Relaxed structures from a DFT study of C at the coincidence interface of Ir(111) with N-terminated WC-type TaN(0001)

They can include metastable forms and reference structures, such as a clean host or a free molecule. Learned potentials proposed many of the starting structures, and made any amorphous part.

A slab (Ir92N52Ta39), relaxed in r2SCAN with the first 42 atoms held:
183
Lattice="10.8748 0 0 -5.4374 9.4178 0 0 0 33.91" pbc="T T F"
Ta 2.518 2.429 13.333
Ta 5.437 3.144 13.303
Ta 8.373 3.817 13.319
Ta 0.431 4.548 13.342
Ta 3.359 5.335 13.327
Ta 6.307 6.026 13.291
Ta -1.635 6.713 13.327
Ta -3.7 8.926 13.334
Ta 4.615 0.254 13.359
Ta 7.546 0.942 13.377
Ta -0.363 1.654 13.379
Ta 1.27 7.481 13.382
Ta 4.24 8.224 13.37
N 5.052 4.891 14.431
N -2.933 5.481 14.431
N 1.413 1.151 14.546
N 4.171 2.059 14.496
N 7.041 2.669 14.458
N -0.926 3.288 14.507
N 2.119 4.188 14.505
N -0.013 6.172 14.508
N 3.01 7.044 14.493
N 6.004 7.678 14.458
N -2.02 8.349 14.47
N 9.274 0.473 14.604
N 0.789 9.212 14.569
Ir 5.238 0.463 16.293
Ir -0.283 5.341 16.341
Ir 3.671 7.456 16.347
Ir 2.227 0.54 16.416
Ir 7.886 0.484 16.431
Ir 10.448 0.524 16.398
Ir 3.841 2.701 16.404
Ir 6.597 2.845 16.402
Ir -1.568 2.986 16.433
Ir 2.414 5.045 16.368
Ir 5.122 5.132 16.416
Ir -3.023 5.276 16.419
Ir 6.372 7.576 16.43
Ir -1.763 7.695 16.357
Ir 1.035 7.58 16.478
Ir 1.052 2.857 16.555
N 9.225 0.483 6.527
N 1.278 1.204 6.517
N 4.205 1.928 6.509
N 7.135 2.654 6.512
N -0.811 3.378 6.516
N 2.118 4.103 6.51
N 5.044 4.826 6.499
N -2.903 5.549 6.502
N 0.026 6.275 6.518
N 2.954 7.001 6.521
N 5.879 7.723 6.51
N -2.07 8.446 6.513
N 0.859 9.174 6.527
Ta 4.619 0.231 7.511
Ta 7.551 0.958 7.519
Ta -0.393 1.684 7.519
Ta 2.531 2.404 7.506
Ta 5.458 3.126 7.494
Ta 8.393 3.854 7.498
Ta 0.45 4.578 7.508
Ta 3.372 5.303 7.5
Ta 6.297 6.028 7.486
Ta -1.646 6.752 7.5
Ta 1.283 7.479 7.519
Ta 4.206 8.209 7.516
Ta -3.746 8.929 7.505
N 9.227 0.471 9.108
N 1.277 1.197 9.098
N 4.204 1.916 9.089
N 7.136 2.631 9.09
N -0.808 3.36 9.096
N 2.112 4.095 9.09
N 5.038 4.82 9.076
N -2.897 5.538 9.078
N 0.032 6.268 9.096
N 2.949 7.002 9.1
N 5.879 7.725 9.088
N -2.06 8.442 9.091
N 0.866 9.162 9.107
Ta 5.459 3.126 10.446
Ta 6.299 6.028 10.439
Ta 4.627 0.231 10.468
Ta 7.555 0.95 10.48
Ta -0.39 1.675 10.48
Ta 2.532 2.406 10.462
Ta 8.392 3.844 10.452
Ta 0.442 4.575 10.464
Ta 3.365 5.307 10.454
Ta -1.644 6.749 10.454
Ta 1.28 7.477 10.481
Ta 4.209 8.203 10.474
Ta -3.735 8.926 10.46
N 5.034 4.829 11.832
N -2.899 5.535 11.835
N 9.237 0.465 11.908
N 1.288 1.196 11.873
N 4.203 1.928 11.864
N 7.131 2.625 11.857
N -0.814 3.352 11.87
N 2.103 4.104 11.861
N 0.027 6.265 11.881
N 2.942 7.003 11.881
N 5.889 7.721 11.854
N -2.052 8.447 11.861
N 0.861 9.168 11.909
Ir 2.422 2.053 18.637
Ir 5.156 2.05 18.584
Ir 7.865 2.094 18.605
Ir 1.045 4.442 18.621
Ir 3.782 4.391 18.591
Ir 6.494 4.429 18.579
Ir -1.671 4.474 18.608
Ir 2.401 6.746 18.593
Ir -3.053 6.804 18.589
Ir -0.339 6.806 18.6
Ir 5.099 6.752 18.592
Ir -4.443 9.129 18.623
Ir -1.697 9.149 18.571
Ir 1.055 9.141 18.605
Ir 3.758 9.122 18.62
Ir -0.325 2.082 18.654
Ir 1.043 1.287 20.842
Ir 3.768 1.276 20.808
Ir 6.476 1.279 20.815
Ir 9.191 1.293 20.838
Ir 2.41 3.634 20.81
Ir 5.128 3.634 20.812
Ir 7.839 3.646 20.812
Ir -0.313 3.662 20.831
Ir -1.679 6.008 20.831
Ir 1.047 5.995 20.824
Ir 3.757 5.984 20.812
Ir 6.48 5.993 20.811
Ir -3.031 8.348 20.823
Ir 2.39 8.344 20.826
Ir 5.109 8.338 20.834
Ir -0.317 8.353 20.827
Ir 5.126 0.497 23.045
Ir 3.765 2.859 23.039
Ir 6.48 2.861 23.038
Ir 9.194 2.853 23.048
Ir 2.391 5.212 23.046
Ir 5.123 5.202 23.036
Ir 7.841 5.216 23.044
Ir 3.761 7.554 23.041
Ir 6.478 7.56 23.043
Ir 2.406 0.508 23.05
Ir 7.837 0.498 23.051
Ir 10.559 0.497 23.083
Ir 1.046 2.854 23.055
Ir -0.322 5.202 23.054
Ir -1.69 7.574 23.058
Ir 1.046 7.569 23.063
Ir -0.321 2.078 25.229
Ir 2.42 2.08 25.238
Ir 7.82 2.075 25.237
Ir -0.322 6.78 25.226
Ir 5.118 6.758 25.235
Ir -4.388 9.127 25.229
Ir 3.75 9.123 25.23
Ir 5.121 2.071 25.264
Ir 3.762 4.424 25.262
Ir 6.479 4.424 25.261
Ir -1.66 4.473 25.283
Ir 1.02 4.473 25.284
Ir -2.987 6.774 25.288
Ir 2.346 6.773 25.286
Ir -1.645 9.094 25.287
Ir 1.007 9.091 25.296
Ir 1.06 1.298 27.41
Ir 3.798 1.293 27.37
Ir 6.439 1.29 27.372
Ir 9.178 1.298 27.411
Ir -0.317 3.519 27.38
Ir 2.427 3.673 27.367
Ir 7.811 3.674 27.369
Ir 3.744 5.952 27.37
Ir 6.492 5.952 27.368
Ir 5.119 8.324 27.41
Ir -3.145 8.409 27.384
Ir 2.506 8.407 27.384

A slab (Ir92N52Ta39), relaxed in r2SCAN with the first 42 atoms held:
183
Lattice="10.8748 0 0 -5.4374 9.4178 0 0 0 33.91" pbc="T T F"
Ta 2.518 2.429 13.333
Ta 5.437 3.144 13.303
Ta 8.373 3.817 13.319
Ta 0.431 4.548 13.342
Ta 3.359 5.335 13.327
Ta 6.307 6.026 13.291
Ta -1.634 6.714 13.327
Ta -3.7 8.926 13.334
Ta 4.614 0.254 13.359
Ta 7.546 0.942 13.377
Ta -0.363 1.655 13.379
Ta 1.271 7.481 13.382
Ta 4.24 8.224 13.37
N 5.052 4.891 14.431
N -2.933 5.482 14.431
N 1.413 1.151 14.546
N 4.171 2.059 14.496
N 7.041 2.669 14.458
N -0.926 3.288 14.507
N 2.119 4.188 14.505
N -0.013 6.172 14.508
N 3.01 7.044 14.493
N 6.004 7.678 14.458
N -2.02 8.349 14.47
N 9.274 0.473 14.604
N 0.789 9.212 14.569
Ir 5.238 0.463 16.293
Ir -0.283 5.341 16.341
Ir 3.671 7.456 16.347
Ir 2.227 0.54 16.417
Ir 7.886 0.484 16.431
Ir 10.448 0.524 16.398
Ir 3.841 2.701 16.404
Ir 6.597 2.845 16.402
Ir -1.568 2.986 16.433
Ir 2.414 5.045 16.368
Ir 5.122 5.132 16.416
Ir -3.023 5.276 16.419
Ir 6.372 7.576 16.43
Ir -1.763 7.695 16.357
Ir 1.035 7.58 16.478
Ir 1.052 2.857 16.555
N 9.226 0.482 6.527
N 1.278 1.205 6.517
N 4.205 1.928 6.51
N 7.135 2.653 6.512
N -0.811 3.378 6.517
N 2.118 4.103 6.511
N 5.044 4.825 6.499
N -2.903 5.549 6.502
N 0.025 6.276 6.518
N 2.954 7.001 6.521
N 5.879 7.723 6.51
N -2.07 8.446 6.513
N 0.858 9.174 6.527
Ta 4.619 0.231 7.511
Ta 7.551 0.958 7.52
Ta -0.393 1.684 7.52
Ta 2.531 2.405 7.506
Ta 5.458 3.126 7.494
Ta 8.393 3.853 7.498
Ta 0.45 4.578 7.508
Ta 3.373 5.303 7.5
Ta 6.297 6.027 7.487
Ta -1.647 6.752 7.5
Ta 1.283 7.479 7.519
Ta 4.206 8.208 7.516
Ta -3.746 8.929 7.505
N 9.227 0.471 9.108
N 1.277 1.197 9.098
N 4.204 1.915 9.089
N 7.136 2.632 9.09
N -0.808 3.36 9.096
N 2.112 4.094 9.09
N 5.038 4.82 9.076
N -2.897 5.538 9.078
N 0.032 6.268 9.096
N 2.949 7.002 9.1
N 5.878 7.726 9.088
N -2.06 8.442 9.091
N 0.866 9.162 9.107
Ta 5.459 3.126 10.446
Ta 6.299 6.028 10.439
Ta 4.627 0.231 10.468
Ta 7.555 0.95 10.481
Ta -0.391 1.675 10.481
Ta 2.531 2.406 10.463
Ta 8.392 3.844 10.452
Ta 0.442 4.574 10.465
Ta 3.365 5.307 10.454
Ta -1.644 6.749 10.454
Ta 1.28 7.477 10.481
Ta 4.209 8.203 10.474
Ta -3.735 8.926 10.46
N 5.034 4.829 11.832
N -2.899 5.535 11.835
N 9.237 0.465 11.908
N 1.288 1.196 11.873
N 4.203 1.928 11.864
N 7.131 2.625 11.857
N -0.815 3.352 11.87
N 2.103 4.104 11.861
N 0.027 6.265 11.88
N 2.942 7.003 11.881
N 5.889 7.721 11.854
N -2.052 8.447 11.861
N 0.861 9.168 11.909
Ir 2.422 2.053 18.637
Ir 5.155 2.051 18.585
Ir 7.865 2.094 18.606
Ir 1.045 4.442 18.622
Ir 3.782 4.391 18.591
Ir 6.494 4.429 18.579
Ir -1.672 4.475 18.608
Ir 2.401 6.746 18.594
Ir -3.054 6.804 18.589
Ir -0.34 6.806 18.6
Ir 5.098 6.753 18.592
Ir -4.444 9.129 18.623
Ir -1.698 9.15 18.571
Ir 1.055 9.142 18.605
Ir 3.758 9.122 18.62
Ir -0.325 2.082 18.654
Ir 1.042 1.287 20.842
Ir 3.767 1.276 20.808
Ir 6.476 1.28 20.815
Ir 9.19 1.294 20.838
Ir 2.41 3.634 20.81
Ir 5.127 3.635 20.812
Ir 7.839 3.647 20.813
Ir -0.314 3.663 20.831
Ir -1.679 6.008 20.831
Ir 1.046 5.995 20.824
Ir 3.756 5.985 20.812
Ir 6.479 5.993 20.811
Ir -3.032 8.348 20.823
Ir 2.39 8.344 20.826
Ir 5.109 8.338 20.834
Ir -0.317 8.354 20.827
Ir 5.125 0.498 23.045
Ir 3.764 2.86 23.039
Ir 6.48 2.862 23.039
Ir 9.194 2.854 23.048
Ir 2.39 5.213 23.046
Ir 5.122 5.202 23.037
Ir 7.84 5.217 23.044
Ir 3.761 7.554 23.041
Ir 6.477 7.561 23.043
Ir 2.405 0.508 23.05
Ir 7.837 0.498 23.051
Ir 10.558 0.497 23.083
Ir 1.045 2.855 23.055
Ir -0.322 5.203 23.054
Ir -1.69 7.575 23.058
Ir 1.045 7.57 23.063
Ir -0.322 2.078 25.229
Ir 2.419 2.081 25.238
Ir 7.819 2.076 25.238
Ir -0.322 6.781 25.226
Ir 5.117 6.759 25.235
Ir -4.388 9.128 25.228
Ir 3.749 9.124 25.23
Ir 5.12 2.071 25.264
Ir 3.761 4.425 25.262
Ir 6.478 4.425 25.26
Ir -1.661 4.474 25.283
Ir 1.018 4.474 25.284
Ir -2.988 6.775 25.288
Ir 2.345 6.774 25.286
Ir -1.646 9.095 25.288
Ir 1.007 9.092 25.296
Ir 1.059 1.299 27.41
Ir 3.796 1.294 27.371
Ir 6.438 1.29 27.372
Ir 9.177 1.3 27.411
Ir -0.318 3.52 27.381
Ir 2.425 3.675 27.368
Ir 7.809 3.675 27.369
Ir 3.743 5.953 27.37
Ir 6.491 5.953 27.368
Ir 5.117 8.325 27.41
Ir -3.146 8.41 27.384
Ir 2.504 8.408 27.384

A slab (Ir93N52Ta39), relaxed in r2SCAN with the first 42 atoms held:
184
Lattice="10.8748 0 0 -5.4374 9.4178 0 0 0 33.91" pbc="T T F"
Ta 2.518 2.429 13.333
Ta 5.437 3.144 13.303
Ta 8.373 3.817 13.319
Ta 0.431 4.548 13.342
Ta 3.359 5.335 13.327
Ta 6.307 6.026 13.291
Ta -1.634 6.714 13.327
Ta -3.7 8.926 13.334
Ta 4.614 0.254 13.359
Ta 7.546 0.942 13.377
Ta -0.363 1.655 13.379
Ta 1.271 7.481 13.382
Ta 4.24 8.224 13.37
N 5.052 4.891 14.431
N -2.933 5.482 14.431
N 1.413 1.151 14.546
N 4.171 2.059 14.496
N 7.041 2.669 14.458
N -0.926 3.288 14.507
N 2.119 4.188 14.505
N -0.013 6.172 14.508
N 3.01 7.044 14.493
N 6.004 7.678 14.458
N -2.02 8.349 14.47
N 9.274 0.473 14.604
N 0.789 9.212 14.569
Ir 5.238 0.463 16.293
Ir -0.283 5.341 16.341
Ir 3.671 7.456 16.347
Ir 2.227 0.54 16.417
Ir 7.886 0.484 16.431
Ir 10.448 0.524 16.398
Ir 3.841 2.701 16.404
Ir 6.597 2.845 16.402
Ir -1.568 2.986 16.433
Ir 2.414 5.045 16.368
Ir 5.122 5.132 16.416
Ir -3.023 5.276 16.419
Ir 6.372 7.576 16.43
Ir -1.763 7.695 16.357
Ir 1.035 7.58 16.478
Ir 1.052 2.857 16.555
N 9.225 0.482 6.527
N 1.278 1.205 6.517
N 4.205 1.928 6.51
N 7.135 2.653 6.512
N -0.811 3.378 6.517
N 2.118 4.103 6.511
N 5.044 4.825 6.499
N -2.903 5.55 6.502
N 0.025 6.276 6.518
N 2.954 7.001 6.521
N 5.879 7.723 6.51
N -2.07 8.446 6.513
N 0.858 9.174 6.527
Ta 4.619 0.231 7.511
Ta 7.551 0.958 7.52
Ta -0.393 1.684 7.52
Ta 2.531 2.405 7.506
Ta 5.458 3.126 7.494
Ta 8.392 3.853 7.498
Ta 0.449 4.578 7.508
Ta 3.372 5.303 7.5
Ta 6.297 6.027 7.487
Ta -1.647 6.752 7.499
Ta 1.283 7.479 7.519
Ta 4.206 8.208 7.516
Ta -3.746 8.929 7.505
N 9.227 0.471 9.108
N 1.277 1.196 9.099
N 4.204 1.915 9.089
N 7.136 2.631 9.09
N -0.808 3.36 9.096
N 2.111 4.094 9.09
N 5.038 4.82 9.076
N -2.897 5.538 9.078
N 0.032 6.268 9.096
N 2.949 7.002 9.1
N 5.878 7.726 9.088
N -2.06 8.442 9.091
N 0.866 9.162 9.107
Ta 5.459 3.126 10.446
Ta 6.299 6.028 10.439
Ta 4.627 0.231 10.468
Ta 7.555 0.95 10.481
Ta -0.391 1.675 10.481
Ta 2.531 2.406 10.462
Ta 8.392 3.844 10.452
Ta 0.442 4.574 10.465
Ta 3.365 5.307 10.454
Ta -1.644 6.749 10.454
Ta 1.28 7.477 10.481
Ta 4.209 8.203 10.474
Ta -3.735 8.926 10.46
N 5.034 4.828 11.832
N -2.899 5.535 11.834
N 9.237 0.465 11.908
N 1.288 1.196 11.873
N 4.203 1.928 11.864
N 7.131 2.625 11.857
N -0.815 3.352 11.87
N 2.103 4.104 11.861
N 0.027 6.265 11.88
N 2.942 7.003 11.88
N 5.889 7.721 11.854
N -2.052 8.447 11.861
N 0.861 9.167 11.909
Ir 2.424 2.054 18.637
Ir 5.159 2.053 18.585
Ir 7.869 2.094 18.605
Ir 1.049 4.442 18.623
Ir 3.785 4.392 18.592
Ir 6.497 4.429 18.581
Ir -1.668 4.475 18.61
Ir 2.402 6.745 18.591
Ir -3.05 6.805 18.591
Ir -0.336 6.806 18.605
Ir 5.101 6.754 18.591
Ir -4.438 9.128 18.623
Ir -1.693 9.15 18.572
Ir 1.055 9.143 18.603
Ir 3.759 9.12 18.612
Ir -0.321 2.086 18.655
Ir 1.051 1.291 20.845
Ir 3.772 1.277 20.81
Ir 6.482 1.28 20.814
Ir 9.196 1.286 20.831
Ir 2.415 3.635 20.812
Ir 5.132 3.635 20.814
Ir 7.843 3.644 20.814
Ir -0.31 3.66 20.834
Ir -1.677 6.008 20.829
Ir 1.05 5.996 20.83
Ir 3.761 5.987 20.813
Ir 6.48 5.995 20.813
Ir 2.399 8.347 20.81
Ir 5.107 8.344 20.826
Ir -3.03 8.35 20.826
Ir -0.313 8.354 20.833
Ir 5.134 0.496 23.044
Ir 7.845 0.495 23.044
Ir 3.771 2.86 23.042
Ir 6.485 2.859 23.043
Ir 2.396 5.217 23.045
Ir 5.125 5.204 23.04
Ir 7.845 5.216 23.044
Ir 3.765 7.559 23.035
Ir 6.488 7.56 23.05
Ir 2.417 0.512 23.056
Ir 10.562 0.496 23.068
Ir 1.057 2.86 23.061
Ir 9.2 2.856 23.054
Ir -0.311 5.208 23.06
Ir -1.678 7.578 23.063
Ir 1.043 7.567 23.068
Ir -0.296 2.074 25.233
Ir 7.821 2.062 25.238
Ir -1.657 4.435 25.235
Ir -3.013 6.792 25.241
Ir 5.108 6.762 25.236
Ir -4.377 9.147 25.233
Ir 3.762 9.128 25.225
Ir 2.427 2.082 25.253
Ir 5.127 2.075 25.272
Ir 3.77 4.426 25.27
Ir 6.454 4.408 25.276
Ir 1.043 4.472 25.286
Ir -0.311 6.784 25.293
Ir 2.353 6.777 25.285
Ir -1.633 9.114 25.291
Ir 1.016 9.092 25.295
Ir 1.079 1.307 27.417
Ir 3.804 1.293 27.379
Ir 6.447 1.279 27.384
Ir 9.211 1.299 27.416
Ir -0.343 3.608 27.392
Ir 7.86 3.606 27.386
Ir 2.43 3.674 27.376
Ir -1.801 5.922 27.381
Ir 3.741 5.961 27.381
Ir 6.462 6.027 27.386
Ir -3.078 8.339 27.395
Ir 5.137 8.348 27.414
Ir 2.522 8.415 27.384

A slab (CIr93N52Ta39), relaxed in r2SCAN with the first 42 atoms held:
185
Lattice="10.8748 0 0 -5.4374 9.4178 0 0 0 33.91" pbc="T T F"
Ta 2.518 2.429 13.333
Ta 5.437 3.144 13.303
Ta 8.373 3.817 13.319
Ta 0.431 4.548 13.342
Ta 3.359 5.335 13.327
Ta 6.307 6.026 13.291
Ta -1.634 6.714 13.327
Ta -3.7 8.926 13.334
Ta 4.614 0.254 13.359
Ta 7.546 0.942 13.377
Ta -0.363 1.655 13.379
Ta 1.271 7.481 13.382
Ta 4.24 8.224 13.37
N 5.052 4.891 14.431
N -2.933 5.482 14.431
N 1.413 1.151 14.546
N 4.171 2.059 14.496
N 7.041 2.669 14.458
N -0.926 3.288 14.507
N 2.119 4.188 14.505
N -0.013 6.172 14.508
N 3.01 7.044 14.493
N 6.004 7.678 14.458
N -2.02 8.349 14.47
N 9.274 0.473 14.604
N 0.789 9.212 14.569
Ir 5.238 0.463 16.293
Ir -0.283 5.341 16.341
Ir 3.671 7.456 16.347
Ir 2.227 0.54 16.417
Ir 7.886 0.484 16.431
Ir 10.448 0.524 16.398
Ir 3.841 2.701 16.404
Ir 6.597 2.845 16.402
Ir -1.568 2.986 16.433
Ir 2.414 5.045 16.368
Ir 5.122 5.132 16.416
Ir -3.023 5.276 16.419
Ir 6.372 7.576 16.43
Ir -1.763 7.695 16.357
Ir 1.035 7.58 16.478
Ir 1.052 2.857 16.555
N 9.226 0.483 6.528
N 1.279 1.205 6.517
N 4.205 1.928 6.51
N 7.135 2.653 6.512
N -0.811 3.379 6.517
N 2.118 4.103 6.511
N 5.044 4.825 6.5
N -2.903 5.55 6.503
N 0.025 6.276 6.519
N 2.954 7.001 6.521
N 5.879 7.723 6.511
N -2.07 8.447 6.514
N 0.858 9.174 6.528
Ta 4.619 0.231 7.511
Ta 7.551 0.958 7.52
Ta -0.394 1.684 7.52
Ta 2.531 2.405 7.507
Ta 5.458 3.126 7.494
Ta 8.393 3.853 7.498
Ta 0.45 4.579 7.508
Ta 3.373 5.303 7.5
Ta 6.297 6.027 7.487
Ta -1.647 6.752 7.5
Ta 1.284 7.479 7.519
Ta 4.206 8.209 7.516
Ta -3.747 8.929 7.505
N 9.227 0.471 9.109
N 1.276 1.196 9.099
N 4.204 1.915 9.089
N 7.136 2.632 9.09
N -0.809 3.36 9.097
N 2.111 4.094 9.091
N 5.038 4.82 9.076
N -2.897 5.538 9.078
N 0.032 6.268 9.096
N 2.949 7.003 9.101
N 5.878 7.726 9.088
N -2.06 8.442 9.091
N 0.866 9.163 9.107
Ta 5.459 3.126 10.446
Ta 6.299 6.028 10.439
Ta 4.627 0.231 10.468
Ta 7.555 0.95 10.481
Ta -0.391 1.675 10.481
Ta 2.531 2.406 10.463
Ta 8.392 3.844 10.452
Ta 0.442 4.574 10.465
Ta 3.365 5.307 10.454
Ta -1.644 6.749 10.454
Ta 1.28 7.477 10.481
Ta 4.209 8.203 10.474
Ta -3.736 8.926 10.46
N 5.034 4.828 11.832
N -2.899 5.535 11.834
N 9.237 0.465 11.908
N 1.288 1.197 11.873
N 4.203 1.928 11.864
N 7.131 2.625 11.857
N -0.815 3.352 11.87
N 2.103 4.104 11.861
N 0.028 6.265 11.88
N 2.942 7.003 11.88
N 5.889 7.721 11.854
N -2.052 8.447 11.861
N 0.861 9.168 11.909
Ir 2.421 2.053 18.638
Ir 5.156 2.056 18.589
Ir 7.868 2.093 18.607
Ir 1.048 4.442 18.621
Ir 3.788 4.39 18.596
Ir 6.492 4.426 18.585
Ir -1.671 4.473 18.609
Ir 2.401 6.744 18.59
Ir -3.053 6.804 18.59
Ir -0.338 6.806 18.604
Ir 5.1 6.755 18.593
Ir -4.438 9.128 18.623
Ir 1.054 9.144 18.602
Ir 3.758 9.119 18.611
Ir -1.694 9.151 18.569
Ir -0.322 2.085 18.654
Ir 1.045 1.288 20.849
Ir 3.765 1.27 20.809
Ir 6.484 1.273 20.814
Ir 9.197 1.284 20.832
Ir 2.405 3.633 20.811
Ir 5.129 3.634 20.819
Ir 7.849 3.642 20.815
Ir -0.312 3.659 20.834
Ir -1.68 6.006 20.828
Ir 1.047 5.994 20.826
Ir 3.756 5.992 20.812
Ir 6.481 6.001 20.813
Ir -3.033 8.349 20.827
Ir 2.397 8.345 20.809
Ir 5.106 8.347 20.828
Ir -0.315 8.352 20.83
Ir 5.129 0.497 23.04
Ir 7.842 0.495 23.047
Ir 3.775 2.862 23.025
Ir 6.474 2.862 23.026
Ir 2.395 5.212 23.041
Ir 5.122 5.192 23.023
Ir 7.84 5.213 23.048
Ir 3.764 7.556 23.037
Ir 2.413 0.513 23.064
Ir 10.559 0.494 23.077
Ir 1.056 2.855 23.07
Ir 9.194 2.852 23.06
Ir -0.314 5.204 23.059
Ir -1.682 7.576 23.062
Ir 1.039 7.565 23.064
Ir 6.481 7.556 23.056
Ir 7.818 2.06 25.237
Ir -1.659 4.418 25.232
Ir -3.027 6.797 25.238
Ir 5.105 6.76 25.235
Ir -4.393 9.148 25.25
Ir 3.767 9.13 25.232
Ir -0.304 2.058 25.251
Ir 2.421 2.079 25.26
Ir 5.123 2.077 25.265
Ir 3.771 4.42 25.263
Ir 6.449 4.405 25.269
Ir 1.043 4.464 25.282
Ir -0.31 6.784 25.282
Ir 2.36 6.774 25.27
Ir -1.638 9.117 25.286
Ir 1.018 9.098 25.279
Ir 3.812 1.261 27.375
Ir 6.441 1.252 27.377
Ir 7.869 3.612 27.378
Ir -0.324 3.692 27.391
Ir 2.409 3.694 27.372
Ir -1.798 5.923 27.373
Ir 3.715 5.969 27.375
Ir 6.471 6.029 27.378
Ir -2.998 8.313 27.392
Ir 2.444 8.368 27.373
Ir 9.111 1.326 27.534
Ir 5.113 8.248 27.53
Ir 1.173 1.358 27.56
C -0.285 0.517 28.476

A slab (CIr93N52Ta39), relaxed in r2SCAN with the first 42 atoms held:
185
Lattice="10.8748 0 0 -5.4374 9.4178 0 0 0 33.91" pbc="T T F"
Ta 2.518 2.429 13.333
Ta 5.437 3.144 13.303
Ta 8.373 3.817 13.319
Ta 0.431 4.548 13.342
Ta 3.359 5.335 13.327
Ta 6.307 6.026 13.291
Ta -1.634 6.714 13.327
Ta -3.7 8.926 13.334
Ta 4.614 0.254 13.359
Ta 7.546 0.942 13.377
Ta -0.363 1.655 13.379
Ta 1.271 7.481 13.382
Ta 4.24 8.224 13.37
N 5.052 4.891 14.431
N -2.933 5.482 14.431
N 1.413 1.151 14.546
N 4.171 2.059 14.496
N 7.041 2.669 14.458
N -0.926 3.288 14.507
N 2.119 4.188 14.505
N -0.013 6.172 14.508
N 3.01 7.044 14.493
N 6.004 7.678 14.458
N -2.02 8.349 14.47
N 9.274 0.473 14.604
N 0.789 9.212 14.569
Ir 5.238 0.463 16.293
Ir -0.283 5.341 16.341
Ir 3.671 7.456 16.347
Ir 2.227 0.54 16.417
Ir 7.886 0.484 16.431
Ir 10.448 0.524 16.398
Ir 3.841 2.701 16.404
Ir 6.597 2.845 16.402
Ir -1.568 2.986 16.433
Ir 2.414 5.045 16.368
Ir 5.122 5.132 16.416
Ir -3.023 5.276 16.419
Ir 6.372 7.576 16.43
Ir -1.763 7.695 16.357
Ir 1.035 7.58 16.478
Ir 1.052 2.857 16.555
C 0.763 8.963 5.021
N 0.889 9.199 6.195
N 9.22 0.452 6.52
N 1.254 1.201 6.542
N 4.229 1.923 6.499
N 7.093 2.633 6.501
N -0.795 3.39 6.544
N 2.135 4.07 6.533
N 5.035 4.846 6.481
N -2.926 5.515 6.488
N 0.009 6.276 6.509
N 2.97 7.032 6.504
N 5.909 7.71 6.497
N -2.046 8.405 6.504
Ta 5.448 3.138 7.426
Ta -1.656 6.727 7.441
Ta -0.438 1.688 7.542
Ta 2.545 2.352 7.528
Ta 8.402 3.8 7.517
Ta 0.484 4.604 7.526
Ta 3.328 5.317 7.511
Ta 6.297 6.022 7.463
Ta 4.222 8.202 7.455
Ta -3.711 8.951 7.519
Ta 4.551 0.24 7.573
Ta 7.603 1.005 7.589
Ta 1.298 7.405 7.577
N 0.862 9.166 9.007
N 9.224 0.513 9.121
N 1.281 1.194 9.118
N 4.168 1.89 9.1
N 7.18 2.631 9.104
N -0.813 3.356 9.118
N 2.11 4.098 9.109
N 5.038 4.816 9.064
N -2.89 5.541 9.066
N 0.069 6.25 9.108
N 2.926 6.968 9.107
N 5.875 7.726 9.078
N -2.081 8.479 9.103
Ta 5.461 3.12 10.431
Ta 6.299 6.027 10.43
Ta -1.64 6.755 10.441
Ta 4.626 0.23 10.466
Ta 7.555 0.951 10.48
Ta -0.388 1.677 10.492
Ta 2.528 2.406 10.473
Ta 8.396 3.85 10.46
Ta 0.442 4.571 10.474
Ta 3.368 5.301 10.459
Ta 1.281 7.477 10.477
Ta 4.203 8.203 10.46
Ta -3.742 8.925 10.467
N 5.041 4.824 11.828
N -2.9 5.543 11.832
N 9.235 0.461 11.907
N 1.29 1.194 11.88
N 4.207 1.928 11.863
N 7.129 2.626 11.857
N -0.817 3.352 11.878
N 2.104 4.107 11.867
N 0.026 6.269 11.88
N 2.943 7.004 11.878
N 5.883 7.717 11.85
N -2.051 8.445 11.86
N 0.86 9.167 11.911
Ir 2.423 2.053 18.637
Ir 5.157 2.052 18.586
Ir 7.867 2.094 18.606
Ir 1.047 4.442 18.623
Ir 3.784 4.391 18.592
Ir 6.495 4.429 18.581
Ir -1.67 4.474 18.61
Ir 2.4 6.744 18.591
Ir -3.052 6.804 18.591
Ir -0.338 6.806 18.605
Ir 5.099 6.753 18.591
Ir -4.439 9.128 18.623
Ir -1.695 9.149 18.572
Ir 1.053 9.142 18.603
Ir 3.757 9.119 18.612
Ir -0.323 2.085 18.655
Ir 1.048 1.29 20.845
Ir 3.769 1.276 20.81
Ir 6.479 1.279 20.815
Ir 9.193 1.285 20.831
Ir 2.412 3.635 20.812
Ir 5.13 3.635 20.814
Ir 7.84 3.643 20.815
Ir -0.312 3.659 20.834
Ir -1.68 6.007 20.829
Ir 1.047 5.995 20.83
Ir 3.758 5.986 20.813
Ir 6.477 5.994 20.813
Ir -3.033 8.35 20.826
Ir 2.396 8.346 20.811
Ir 5.105 8.344 20.826
Ir -0.316 8.353 20.833
Ir 5.13 0.495 23.044
Ir 7.841 0.494 23.044
Ir 3.767 2.859 23.042
Ir 6.481 2.858 23.043
Ir 2.393 5.216 23.045
Ir 5.121 5.203 23.041
Ir 7.841 5.215 23.044
Ir 3.761 7.558 23.035
Ir 6.484 7.559 23.05
Ir 2.413 0.511 23.057
Ir 10.558 0.495 23.068
Ir 1.053 2.859 23.062
Ir 9.196 2.855 23.054
Ir -0.315 5.207 23.06
Ir -1.682 7.577 23.063
Ir 1.039 7.566 23.068
Ir -0.301 2.072 25.234
Ir 7.817 2.061 25.238
Ir -1.662 4.434 25.235
Ir -3.018 6.791 25.241
Ir 5.104 6.761 25.236
Ir -4.382 9.146 25.234
Ir 3.758 9.127 25.225
Ir 2.422 2.081 25.254
Ir 5.122 2.074 25.272
Ir 3.765 4.425 25.27
Ir 6.449 4.407 25.276
Ir 1.038 4.471 25.287
Ir -0.315 6.783 25.293
Ir 2.349 6.776 25.285
Ir -1.638 9.113 25.291
Ir 1.011 9.092 25.296
Ir 1.074 1.306 27.417
Ir 3.798 1.292 27.379
Ir 6.442 1.278 27.384
Ir 9.206 1.298 27.415
Ir -0.348 3.607 27.393
Ir 7.855 3.606 27.386
Ir 2.425 3.673 27.376
Ir -1.807 5.92 27.381
Ir 3.736 5.96 27.381
Ir 6.457 6.026 27.386
Ir -3.084 8.338 27.396
Ir 5.132 8.347 27.414
Ir 2.517 8.414 27.383
